Relaxed structures from a DFT study of As on Al's site in InAl7N8 (Cm)

They can include metastable forms and reference structures, such as a clean host or a free molecule. Learned potentials proposed many of the starting structures, and made any amorphous part.

A periodic cell (Al27AsIn4N32, charge +1, atomic moments summing to 0.7 μB), relaxed in r2SCAN:
64
Lattice="-5.0701 6.3149 5.4776 5.0701 6.3149 -5.4776 -5.1002 6.3149 -5.4806" pbc="T T T"
Al -0.04 11.042 -8.206
Al -2.627 9.514 -7.37
N -0.741 9.477 -7.443
Al -2.526 12.642 -7.313
N -0.605 12.633 -7.298
Al -2.627 15.8 -7.303
N -3.249 9.68 -5.575
N 1.917 6.331 -5.461
In -0.007 9.492 -5.498
N 2.095 9.474 -5.466
In -5.087 12.636 -5.477
N -2.981 12.675 -5.484
N -3.176 15.797 -5.454
Al -0.046 12.638 -5.442
Al -5.124 15.792 -5.44
N -0.674 7.759 -4.457
As -2.561 7.883 -4.515
Al 2.542 7.904 -4.526
N -5.738 8.021 -4.476
N -5.784 10.961 -4.462
Al -2.55 11.12 -4.53
N -0.675 11.161 -4.467
Al -2.549 14.227 -4.527
N -5.763 14.326 -4.47
N -5.754 17.267 -4.473
N 1.892 4.787 -2.75
N -3.195 4.715 -2.708
Al -0.019 4.759 -2.73
Al -5.143 7.911 -2.718
Al -0.007 7.877 -2.681
N 1.894 7.892 -2.726
Al -5.111 11.035 -2.732
N -3.192 11.037 -2.724
Al -0.023 11.077 -2.724
Al -5.107 14.233 -2.733
N -3.197 14.232 -2.722
N -3.191 7.878 -2.64
N -0.721 6.315 -1.955
N -5.808 9.477 -1.963
N -0.724 12.637 -1.966
Al -7.579 12.641 -1.863
Al -2.516 3.15 -1.828
N -0.606 3.167 -1.833
Al -2.596 6.265 -1.779
Al -2.492 9.508 -1.807
N -0.584 9.478 -1.82
N -5.67 12.636 -1.818
Al -2.614 12.643 -1.84
Al -0.074 3.199 0.013
N -3.167 6.315 0.042
In -5.074 9.468 -0.01
N -2.965 9.482 0.005
N -8.043 12.592 0.013
Al -5.086 12.592 0.01
In -0.019 12.637 -0.015
Al -2.533 11.065 0.941
Al -2.552 4.743 0.967
N -5.743 7.79 1.011
Al -2.537 7.9 0.95
Al -7.609 11.005 0.981
N -5.742 11.161 1.005
N -3.182 4.766 2.777
Al -5.096 7.887 2.751
N -3.177 7.889 2.767

A periodic cell (Al27AsIn4N32, charge +2), relaxed in r2SCAN:
64
Lattice="-5.0701 6.3149 5.4776 5.0701 6.3149 -5.4776 -5.1002 6.3149 -5.4806" pbc="T T T"
Al -0.017 11.001 -8.232
N -0.74 9.489 -7.433
Al -2.628 9.473 -7.31
Al -2.585 12.631 -7.306
N -0.598 12.701 -7.332
Al -2.681 15.782 -7.298
N -2.986 6.317 -5.471
Al -5.102 9.509 -5.462
In 0.012 9.473 -5.489
N 2.133 9.461 -5.465
In -5.09 12.636 -5.481
N -2.97 12.629 -5.478
N -3.164 15.791 -5.454
Al -0.036 6.318 -5.435
N 1.921 6.316 -5.448
N -3.173 9.473 -5.448
Al -5.122 15.78 -5.439
Al -2.538 7.897 -4.581
N -0.68 7.791 -4.458
Al 2.482 7.885 -4.519
N -5.75 10.934 -4.459
Al -2.541 11.055 -4.529
N -0.663 11.166 -4.484
Al -2.556 14.209 -4.519
N -5.752 14.319 -4.46
N -5.76 17.26 -4.471
N -5.743 7.989 -4.423
N -3.193 4.718 -2.709
Al -0.027 4.758 -2.718
N 1.892 4.758 -2.712
As -5.107 7.917 -2.733
N -3.256 7.906 -2.717
Al -0.023 7.881 -2.722
N 1.895 7.879 -2.711
N -3.185 11.032 -2.717
Al -5.08 11.072 -2.741
Al -0.017 11.071 -2.736
Al -5.108 14.229 -2.716
N -3.196 14.227 -2.715
N -0.733 6.328 -1.962
N -5.783 9.424 -1.972
N -0.726 12.633 -1.972
Al -2.502 3.145 -1.827
N -0.58 3.155 -1.804
Al -2.597 6.267 -1.797
Al -2.487 9.523 -1.802
N -0.585 9.472 -1.821
Al -7.587 12.632 -1.83
N -5.668 12.617 -1.806
Al -2.614 12.641 -1.829
N -3.154 6.314 0.029
In -5.063 9.484 0.043
N -2.961 9.471 0.005
In 0.017 12.592 -0.043
Al -5.082 6.333 0.087
Al -2.529 4.73 0.962
N -5.747 7.793 1.015
Al -2.525 7.896 0.964
Al -7.623 11.054 0.955
Al -2.537 11.053 0.958
N -5.748 11.17 1.014
N -3.163 4.747 2.771
Al -5.084 7.88 2.759
N -3.171 7.876 2.766

A periodic cell (Al27AsIn4N32), relaxed in r2SCAN:
64
Lattice="-5.0701 6.3149 5.4776 5.0701 6.3149 -5.4776 -5.1002 6.3149 -5.4806" pbc="T T T"
Al -0.039 11.042 -8.204
N -0.731 9.483 -7.447
Al -2.615 9.464 -7.307
Al -2.649 12.635 -7.307
N -0.729 12.614 -7.284
Al -2.797 15.778 -7.305
In -5.088 6.332 -5.484
N -2.974 6.33 -5.47
In 0.026 9.522 -5.508
N 2.122 9.486 -5.477
N -3.171 9.451 -5.446
In -5.069 12.634 -5.437
N -2.974 12.624 -5.443
Al -0.046 12.637 -5.435
Al -5.091 15.813 -5.405
N -3.162 15.794 -5.413
N -0.534 7.779 -4.596
Al -2.407 7.893 -4.557
Al 2.392 7.885 -4.5
N -5.875 8.005 -4.454
N -5.75 10.926 -4.459
Al -2.554 11.036 -4.512
N -0.676 11.171 -4.456
Al -2.541 14.21 -4.516
N -5.759 14.333 -4.461
N -5.745 17.283 -4.457
N -3.188 4.747 -2.704
Al 0.019 4.702 -2.731
N 1.909 4.719 -2.729
As -5.149 7.939 -2.716
N -2.406 7.926 -2.717
Al -0.274 7.866 -2.725
N 1.779 7.868 -2.704
Al -5.115 11.03 -2.73
N -3.194 11.011 -2.697
Al 0.005 11.11 -2.72
Al -5.103 14.228 -2.719
N -3.189 14.227 -2.708
N -5.958 9.485 -1.961
N -0.718 12.655 -1.957
N -0.606 6.192 -1.898
N -0.578 3.127 -1.814
Al -2.498 3.161 -1.827
Al -2.478 6.306 -1.821
Al -2.371 9.507 -1.804
Al -7.582 12.632 -1.831
N -5.663 12.612 -1.836
Al -2.603 12.628 -1.828
N -0.46 9.577 -1.75
Al -0.029 3.162 0.03
N -3.157 6.322 0.004
In -5.075 9.474 -0.033
N -2.963 9.474 -0.007
Al -5.061 12.598 0
N -3.134 12.598 0.013
Al -2.526 4.744 0.95
Al -2.535 7.898 0.942
N -5.729 7.796 1.005
Al -2.519 11.042 0.953
Al -7.61 11.066 0.961
N -5.729 11.153 1.004
N -3.171 4.786 2.746
Al -5.077 7.877 2.748
N -3.164 7.874 2.757

A periodic cell (Al27AsIn4N32, charge -2), relaxed in r2SCAN:
64
Lattice="-5.0701 6.3149 5.4776 5.0701 6.3149 -5.4776 -5.1002 6.3149 -5.4806" pbc="T T T"
Al -0.06 11 -8.169
N -0.728 9.382 -7.488
Al -2.594 9.476 -7.345
Al -2.542 12.59 -7.282
Al -2.809 15.782 -7.294
N -0.778 12.22 -7.07
N -2.968 6.342 -5.472
N -3.119 9.489 -5.493
N 2.062 9.509 -5.477
In -0.035 9.565 -5.544
In -5.091 6.356 -5.411
Al -5.092 9.511 -5.409
N -3.019 12.648 -5.422
Al -0.074 12.59 -5.445
Al -5.113 15.814 -5.394
N -3.195 15.8 -5.397
N -0.528 7.786 -4.608
Al -2.403 7.923 -4.574
Al 2.377 7.898 -4.499
N -5.79 10.989 -4.499
Al -2.537 11.071 -4.516
Al -2.553 14.214 -4.512
N -5.775 14.33 -4.477
N -0.68 11.152 -4.373
N -5.768 17.274 -4.449
As -4.961 8.428 -2.947
Al 0.003 4.704 -2.753
N 1.879 4.712 -2.759
Al -5.075 11.001 -2.783
N -3.19 4.733 -2.722
N 1.796 7.848 -2.685
N -2.408 7.931 -2.731
Al -0.275 7.857 -2.736
N -3.143 11.086 -2.693
Al -0.009 11.117 -2.674
Al -5.091 14.183 -2.742
N -3.177 14.239 -2.704
N -0.655 6.189 -1.936
N -6.049 9.686 -1.901
N -5.656 12.61 -1.862
N -0.699 12.671 -1.908
N -0.578 3.148 -1.82
Al -2.497 3.177 -1.813
Al -2.549 6.317 -1.836
Al -2.392 9.528 -1.833
Al -7.573 12.628 -1.846
Al -2.58 12.66 -1.813
N -0.472 9.564 -1.736
In -5.102 9.43 -0.072
N -3.172 6.332 0.006
In 0.007 6.34 -0.014
N -2.979 9.477 -0.028
Al -5.076 12.594 -0.028
N -3.156 12.605 0.008
N -0.837 1.74 0.885
Al -2.553 4.758 0.949
Al -2.55 7.898 0.928
Al -2.544 11.049 0.943
N -5.744 7.777 1.016
Al -7.608 11.067 0.958
N -5.732 11.143 0.98
N -3.206 4.797 2.749
N -3.174 7.874 2.743
Al -5.083 7.886 2.761

A periodic cell (Al27AsIn4N32, charge -4), relaxed in r2SCAN:
64
Lattice="-5.0701 6.3149 5.4776 5.0701 6.3149 -5.4776 -5.1002 6.3149 -5.4806" pbc="T T T"
Al -0.031 10.91 -8.205
N -0.749 9.296 -7.527
Al -2.592 9.511 -7.346
Al -2.484 12.648 -7.308
Al -2.693 15.788 -7.339
N -0.785 11.737 -6.777
In -0.078 9.631 -5.563
N -2.972 6.333 -5.476
N 1.9 6.311 -5.465
N -3.152 9.528 -5.496
N 2.018 9.56 -5.498
N -3.016 12.679 -5.444
Al -5.111 15.803 -5.42
N -3.187 15.789 -5.424
In -5.097 6.421 -5.252
Al -0.041 12.578 -5.322
N -0.603 7.815 -4.64
Al -2.471 7.943 -4.584
Al 2.451 7.957 -4.512
N -5.744 11.013 -4.515
Al -2.542 11.097 -4.512
Al -2.543 14.224 -4.511
N -5.759 14.31 -4.502
N -5.789 17.233 -4.462
N -0.708 11.14 -4.248
N -3.177 4.691 -2.758
Al -0.025 4.765 -2.804
N 1.87 4.765 -2.754
Al -0.282 7.923 -2.785
N -2.599 8.032 -2.78
Al -5.12 11.063 -2.757
Al -5.078 14.154 -2.771
N 1.694 7.923 -2.735
N -3.202 11.092 -2.701
N -3.168 14.23 -2.7
Al -0.006 11.113 -2.591
As -5.339 7.184 -2.265
N -0.759 6.26 -2.011
N -0.577 3.216 -1.873
Al -2.709 6.396 -1.894
N -5.984 9.76 -1.942
N -5.673 12.65 -1.864
Al -2.488 3.186 -1.812
Al -2.452 9.545 -1.823
Al -7.588 12.635 -1.835
Al -2.56 12.654 -1.795
N -0.683 12.663 -1.836
N -0.545 9.557 -1.719
In -5.106 9.337 -0.175
In -0.001 6.351 -0.107
Al -0.02 3.226 -0.012
N -2.986 9.478 0.001
Al -5.094 12.616 -0.031
N -3.143 6.331 0.054
N -0.841 1.856 0.722
Al -2.543 7.909 0.95
Al -7.581 11.054 0.923
N -5.713 11.129 0.933
Al -2.564 11.061 0.941
Al -2.53 4.758 0.957
N -5.754 7.779 1.093
N -3.208 4.81 2.751
Al -5.096 7.892 2.817
N -3.188 7.894 2.765

A periodic cell (Al27AsIn4N32, charge -3, atomic moments summing to 0.6 μB), relaxed in r2SCAN:
64
Lattice="-5.0701 6.3149 5.4776 5.0701 6.3149 -5.4776 -5.1002 6.3149 -5.4806" pbc="T T T"
Al -0.032 10.915 -8.182
N -0.746 9.305 -7.512
Al -2.597 9.502 -7.337
Al -2.453 12.652 -7.32
Al -2.732 15.782 -7.332
N -0.747 11.846 -6.823
In -0.066 9.613 -5.557
N -2.984 6.338 -5.477
N 1.908 6.312 -5.463
N -3.162 9.512 -5.482
N 2.042 9.54 -5.497
N -3.004 12.671 -5.449
Al -5.112 15.806 -5.407
N -3.181 15.798 -5.422
In -5.107 6.394 -5.341
Al -0.036 12.548 -5.324
N -0.606 7.811 -4.635
Al -2.468 7.934 -4.571
Al 2.42 7.943 -4.49
N -5.753 10.994 -4.505
Al -2.543 11.087 -4.516
Al -2.545 14.219 -4.522
N -5.762 14.308 -4.495
N -5.775 17.251 -4.446
N -0.703 11.127 -4.262
Al -0.011 4.753 -2.778
Al -0.311 7.921 -2.768
N -2.545 8.005 -2.755
Al -5.122 11.037 -2.757
Al -5.088 14.148 -2.763
N -3.184 4.714 -2.746
N 1.878 4.754 -2.747
N 1.65 7.94 -2.732
N -3.209 11.07 -2.702
N -3.174 14.228 -2.71
Al -0.006 11.107 -2.602
As -5.46 7.439 -2.52
N -0.729 6.24 -1.981
N -5.965 9.649 -1.966
N -0.586 3.185 -1.851
Al -2.638 6.372 -1.873
N -5.675 12.616 -1.856
N -0.702 12.675 -1.875
Al -2.501 3.183 -1.822
Al -2.442 9.537 -1.814
Al -7.591 12.643 -1.834
Al -2.583 12.647 -1.808
N -0.545 9.577 -1.703
In 0.018 6.343 -0.081
In -5.102 9.404 -0.123
Al -0.02 3.211 0.007
N -3.156 6.339 0.035
N -2.986 9.486 0.005
Al -5.092 12.623 -0.019
N -0.802 1.824 0.855
Al -2.543 7.911 0.944
Al -7.599 11.066 0.935
Al -2.535 4.758 0.95
N -5.742 7.776 1.04
N -5.727 11.143 0.956
Al -2.551 11.065 0.954
N -3.196 4.81 2.756
Al -5.094 7.893 2.781
N -3.188 7.891 2.757

A periodic cell (Al27AsIn4N32, charge -1, atomic moments summing to 0.6 μB), relaxed in r2SCAN:
64
Lattice="-5.0701 6.3149 5.4776 5.0701 6.3149 -5.4776 -5.1002 6.3149 -5.4806" pbc="T T T"
Al -0.051 11.025 -8.179
N -0.736 9.431 -7.466
Al -2.609 9.471 -7.327
Al -2.556 12.609 -7.293
Al -2.805 15.787 -7.302
N -0.723 12.381 -7.152
N -2.977 6.339 -5.47
N -3.155 9.471 -5.468
In -0.015 9.546 -5.524
N 2.081 9.505 -5.483
In -5.079 12.653 -5.476
In -5.096 6.346 -5.445
N -2.998 12.635 -5.433
Al -0.06 12.605 -5.444
Al -5.105 15.816 -5.399
N -3.18 15.797 -5.41
N -0.538 7.787 -4.59
Al -2.413 7.908 -4.558
N -5.921 8.059 -4.574
Al 2.376 7.899 -4.509
N -5.764 10.96 -4.483
Al -2.551 11.055 -4.512
Al -2.548 14.21 -4.518
N -5.769 14.334 -4.47
N -5.759 17.281 -4.452
N -0.686 11.158 -4.405
As -5.055 8.276 -2.895
Al 0.01 4.711 -2.752
Al -5.103 11.059 -2.754
N -3.187 4.734 -2.719
N 1.893 4.718 -2.743
N -2.44 7.919 -2.715
Al -0.261 7.86 -2.725
N 1.802 7.858 -2.695
N -3.181 11.043 -2.695
Al -0.007 11.113 -2.695
Al -5.101 14.216 -2.732
N -3.186 14.23 -2.709
N -0.637 6.193 -1.923
N -6.007 9.632 -1.937
N -0.714 12.664 -1.932
N -0.586 3.144 -1.836
Al -2.506 3.171 -1.828
Al -2.52 6.301 -1.824
Al -2.388 9.511 -1.815
Al -7.588 12.638 -1.838
N -5.67 12.631 -1.846
Al -2.596 12.642 -1.823
N -0.473 9.564 -1.745
In -5.092 9.453 -0.054
Al -0.018 3.197 0.008
N -3.158 6.324 0.012
N -2.975 9.476 -0.015
Al -5.075 12.604 -0.012
N -3.151 12.605 0.008
Al -2.541 4.753 0.949
Al -2.545 7.896 0.936
Al -2.535 11.048 0.95
N -5.738 7.786 1.003
Al -7.613 11.067 0.958
N -5.735 11.152 0.983
N -3.193 4.795 2.748
Al -5.085 7.881 2.746
N -3.177 7.879 2.75

A periodic cell (Al27AsIn4N32, charge +1, atomic moments summing to 0.7 μB), relaxed in r2SCAN:
64
Lattice="-5.0701 6.3149 5.4776 5.0701 6.3149 -5.4776 -5.1002 6.3149 -5.4806" pbc="T T T"
Al -0.022 10.977 -8.219
N -0.732 9.451 -7.437
Al -2.618 9.466 -7.318
N -0.653 12.504 -7.262
Al -2.567 12.596 -7.296
Al -2.687 15.805 -7.298
N -2.966 6.319 -5.479
N -3.157 9.474 -5.458
In 0.023 9.489 -5.496
N 2.143 9.463 -5.461
In -5.087 12.645 -5.493
N -2.979 12.628 -5.464
Al -0.013 6.316 -5.444
N 1.942 6.318 -5.444
Al -5.092 9.503 -5.45
Al -0.024 12.617 -5.412
Al -5.112 15.786 -5.437
N -3.165 15.792 -5.446
Al -2.493 7.9 -4.585
N -0.63 7.793 -4.479
Al 2.512 7.89 -4.5
N -5.74 10.949 -4.471
Al -2.539 11.053 -4.525
N -0.665 11.155 -4.453
Al -2.548 14.208 -4.523
N -5.753 14.323 -4.466
N -5.752 17.258 -4.473
N -5.726 8.013 -4.398
N -3.095 7.923 -2.756
N -3.181 4.715 -2.715
Al -0.019 4.744 -2.73
N 1.886 4.738 -2.724
Al -0.01 7.878 -2.729
N 1.91 7.87 -2.695
N -3.176 11.038 -2.711
Al -5.079 11.101 -2.744
Al -0.012 11.081 -2.719
Al -5.094 14.223 -2.726
N -3.179 14.228 -2.714
As -5.079 7.94 -2.639
N -0.706 6.315 -1.974
N -5.852 9.575 -1.967
N -0.711 12.642 -1.947
Al -2.49 3.149 -1.824
N -0.573 3.15 -1.804
Al -2.577 6.286 -1.822
Al -2.455 9.511 -1.819
N -0.55 9.476 -1.813
Al -7.578 12.633 -1.837
N -5.656 12.643 -1.811
Al -2.596 12.642 -1.823
N -3.148 6.314 0.013
In -5.068 9.481 0
N -2.958 9.471 -0.01
In -10.14 12.623 -0.005
Al -2.529 7.895 0.949
Al -2.52 4.737 0.956
N -5.737 7.786 1.002
Al -2.529 11.045 0.954
Al -7.608 11.055 0.952
N -5.733 11.166 1.006
N -3.176 4.766 2.757
Al -5.079 7.878 2.75
N -3.168 7.872 2.755

A periodic cell (Al27AsIn4N32, charge -1, atomic moments summing to 0.6 μB), relaxed in r2SCAN:
64
Lattice="-5.0701 6.3149 5.4776 5.0701 6.3149 -5.4776 -5.1002 6.3149 -5.4806" pbc="T T T"
Al 0.048 11.012 -8.195
N -0.733 9.471 -7.443
As -2.753 12.614 -7.411
Al -2.623 9.437 -7.313
Al -2.623 15.788 -7.318
Al -0.023 6.299 -5.456
N -3.16 9.47 -5.468
In 0.022 9.471 -5.49
N 2.127 9.488 -5.491
N -3.158 15.752 -5.47
In -5.094 18.927 -5.469
N 1.932 6.296 -5.448
Al -5.107 9.451 -5.437
Al -5.106 15.769 -5.436
N -3.016 12.609 -5.266
Al -2.537 7.885 -4.559
Al 2.543 7.908 -4.555
N -0.678 7.769 -4.521
N -5.717 10.915 -4.462
Al -2.529 11.019 -4.481
Al -2.53 14.202 -4.482
N -5.717 14.306 -4.462
N -5.749 7.983 -4.447
N -0.644 11.139 -4.446
N -5.748 17.238 -4.446
N 1.746 8.066 -2.861
N 1.75 4.542 -2.849
N -3.112 4.612 -2.781
N -3.112 7.981 -2.779
Al -0.131 4.725 -2.744
Al -5.023 7.892 -2.718
Al -0.128 7.87 -2.744
Al -5.085 11.008 -2.722
N -3.177 11.011 -2.678
Al 0.007 11.049 -2.708
Al -5.085 14.214 -2.723
N -3.178 14.209 -2.678
N -0.847 6.297 -1.989
N -5.803 9.434 -1.967
N -0.706 12.611 -1.952
Al -2.482 3.129 -1.827
N -0.583 3.114 -1.796
N -4.973 6.294 -1.765
Al -2.847 6.296 -1.817
Al -2.482 9.463 -1.822
N -0.585 9.48 -1.794
Al -7.574 12.613 -1.822
N -5.654 12.61 -1.825
Al -2.595 12.61 -1.825
In -0.016 6.296 -0.066
In -5.053 9.433 -0.014
N -2.945 9.422 -0.008
N -8.059 12.61 0
Al -5 6.295 0.087
N -3.056 6.297 0.143
Al -7.605 11.021 0.918
Al -2.525 11.002 0.927
Al -2.486 4.718 0.981
N -5.716 7.765 1.03
Al -2.486 7.875 0.983
N -5.744 11.139 0.955
N -3.152 4.754 2.784
N -3.154 7.844 2.784
Al -5.065 7.858 2.768

A periodic cell (Al27AsIn4N32, charge -1, atomic moments summing to 0.6 μB), relaxed in r2SCAN:
64
Lattice="-5.0701 6.3149 5.4776 5.0701 6.3149 -5.4776 -5.1002 6.3149 -5.4806" pbc="T T T"
In -0.046 12.625 -10.938
Al 0.033 11.022 -8.191
As -2.448 12.618 -7.729
N -0.745 9.485 -7.432
Al -2.643 9.439 -7.298
Al -2.635 15.808 -7.288
N -0.175 12.633 -7.233
N -3.006 6.311 -5.464
N 1.901 6.311 -5.46
In 0.006 9.479 -5.472
N 2.113 9.486 -5.464
In -5.054 12.623 -5.515
Al -0.041 6.31 -5.442
Al -5.119 9.48 -5.43
N -3.171 9.473 -5.447
Al -5.122 15.772 -5.432
N -3.175 15.777 -5.443
N -3.011 12.63 -5.25
N -0.695 7.781 -4.495
Al -2.555 7.893 -4.539
Al 2.541 7.892 -4.522
N -5.744 10.94 -4.455
Al -2.544 11.044 -4.484
Al -2.543 14.212 -4.481
N -5.744 14.309 -4.458
N -5.741 8.014 -4.446
N -0.655 11.15 -4.432
N -5.741 17.237 -4.447
N 1.721 4.513 -2.835
N 1.744 8.077 -2.812
N -3.135 4.674 -2.727
Al -0.124 4.715 -2.735
Al -5.032 7.921 -2.713
N -3.128 7.945 -2.732
Al -0.115 7.896 -2.73
Al -5.104 11.027 -2.716
N -3.195 11.013 -2.672
Al -0.01 11.062 -2.695
Al -5.106 14.226 -2.718
N -3.198 14.238 -2.67
N -0.763 6.307 -1.964
N -5.811 9.455 -1.952
N -0.728 12.625 -1.943
Al -2.502 3.142 -1.8
N -0.608 3.126 -1.782
Al -2.695 6.31 -1.798
Al -2.499 9.477 -1.805
N -0.603 9.489 -1.789
Al -7.588 12.623 -1.809
N -5.671 12.627 -1.812
Al -2.621 12.625 -1.826
N -2.954 9.446 0.006
In -5.059 9.464 0.005
Al -5.057 6.314 0.095
N -3.105 6.31 0.099
Al -7.632 11.043 0.94
Al -2.511 4.734 0.984
N -5.725 7.792 1.045
Al -2.511 7.886 0.982
Al -2.531 11.041 0.955
N -5.775 11.157 0.978
N -3.168 4.768 2.792
N -3.169 7.843 2.79
Al -5.081 7.872 2.781

A periodic cell (Al27AsIn4N32, charge -2), relaxed in r2SCAN:
64
Lattice="-5.0701 6.3149 5.4776 5.0701 6.3149 -5.4776 -5.1002 6.3149 -5.4806" pbc="T T T"
Al 0.032 10.984 -8.154
N -0.672 9.408 -7.43
Al -2.586 9.549 -7.281
Al -2.662 15.796 -7.34
N -0.048 12.631 -7.201
As -2.265 12.152 -7.111
N -3.037 6.308 -5.471
N 1.91 6.314 -5.458
In 5.028 6.304 -5.451
In 0.026 9.459 -5.454
N 2.127 9.514 -5.519
N -3.188 15.778 -5.46
Al -0.044 6.31 -5.447
N -3.207 9.445 -5.435
Al -5.141 9.456 -5.435
Al -5.14 15.785 -5.427
N -3.039 12.632 -5.302
N -0.734 7.766 -4.518
Al -2.58 7.884 -4.547
Al 2.495 7.931 -4.5
N -5.731 10.935 -4.461
Al -2.522 11.015 -4.538
Al -2.539 14.225 -4.509
N -5.729 14.309 -4.457
N -5.78 7.994 -4.43
N -0.632 11.149 -4.42
N -5.784 17.248 -4.406
N 1.647 4.437 -2.935
N 1.659 8.274 -2.945
N -3.136 4.663 -2.761
Al -0.136 4.722 -2.769
Al -0.084 7.918 -2.759
N -3.155 7.958 -2.751
Al -5.074 7.912 -2.701
Al -5.098 11.016 -2.72
N -3.187 11.023 -2.705
Al 0.013 11.051 -2.682
Al -5.077 14.185 -2.724
N -3.175 14.207 -2.71
N -0.791 6.319 -1.999
N -5.818 9.456 -1.951
N -0.712 12.63 -1.945
Al -2.504 3.138 -1.837
N -0.624 3.125 -1.791
Al -2.745 6.317 -1.816
Al -2.509 9.475 -1.832
N -0.632 9.508 -1.767
N -5.66 12.609 -1.818
Al -2.6 12.617 -1.834
Al -7.585 12.653 -1.807
In -0.023 6.313 -0.07
N -2.96 9.429 -0.024
In -5.062 9.463 0.003
Al -4.973 6.302 0.133
N -3.054 6.318 0.12
Al -7.648 11.044 0.913
Al -2.581 11.019 0.94
N -5.805 11.156 0.945
Al -2.503 4.721 0.994
N -5.719 7.776 1.039
Al -2.5 7.908 1.006
N -3.151 4.822 2.795
Al -5.053 7.89 2.788
N -3.143 7.876 2.805

A periodic cell (Al27AsIn4N32, charge -2), relaxed in r2SCAN:
64
Lattice="-5.0701 6.3149 5.4776 5.0701 6.3149 -5.4776 -5.1002 6.3149 -5.4806" pbc="T T T"
In -0.03 12.622 -10.95
Al 0.012 11.029 -8.195
N -0.734 9.472 -7.442
As -2.922 12.58 -7.393
Al -2.622 9.43 -7.336
Al -2.62 15.791 -7.322
Al -0.024 6.306 -5.454
N -3.157 9.486 -5.476
In 0.025 9.475 -5.489
N 2.128 9.506 -5.493
N -3.157 15.761 -5.47
N 1.931 6.301 -5.449
Al -5.108 9.473 -5.439
Al -5.105 15.767 -5.439
N -3.002 12.63 -5.12
Al -2.541 7.898 -4.559
Al 2.541 7.922 -4.551
N -0.682 7.775 -4.521
N -5.753 7.998 -4.457
N -5.719 10.936 -4.466
Al -2.524 11.032 -4.457
Al -2.522 14.222 -4.453
N -5.72 14.303 -4.468
N -5.748 17.243 -4.462
N -0.638 11.14 -4.442
N 1.734 4.408 -2.95
N 1.748 8.125 -2.894
N -3.153 4.61 -2.79
N -3.151 8.005 -2.802
Al -0.098 4.769 -2.729
Al -0.114 7.849 -2.733
Al -5.051 7.904 -2.718
Al -5.079 11.02 -2.728
N -3.176 11.009 -2.655
Al 0.011 11.05 -2.708
Al -5.08 14.22 -2.73
N -3.177 14.238 -2.65
N -0.972 6.313 -2.004
N -5.803 9.457 -1.958
N -0.706 12.621 -1.958
N -0.587 3.134 -1.79
Al -2.483 3.159 -1.822
N -4.981 6.312 -1.772
Al -2.905 6.308 -1.827
Al -2.482 9.452 -1.836
N -0.583 9.481 -1.797
Al -7.571 12.613 -1.818
N -5.651 12.619 -1.824
Al -2.598 12.623 -1.829
In 0.019 6.302 -0.12
N -2.935 9.402 -0.038
In -5.037 9.463 -0.003
N -8.064 12.621 0.001
Al -5.031 6.31 0.083
N -3.09 6.3 0.147
Al -7.613 11.031 0.927
Al -2.522 10.984 0.906
Al -2.49 4.737 0.979
N -5.705 7.796 1.038
Al -2.49 7.866 0.976
N -5.757 11.159 0.961
N -3.149 4.765 2.789
N -3.148 7.823 2.789
Al -5.057 7.879 2.772
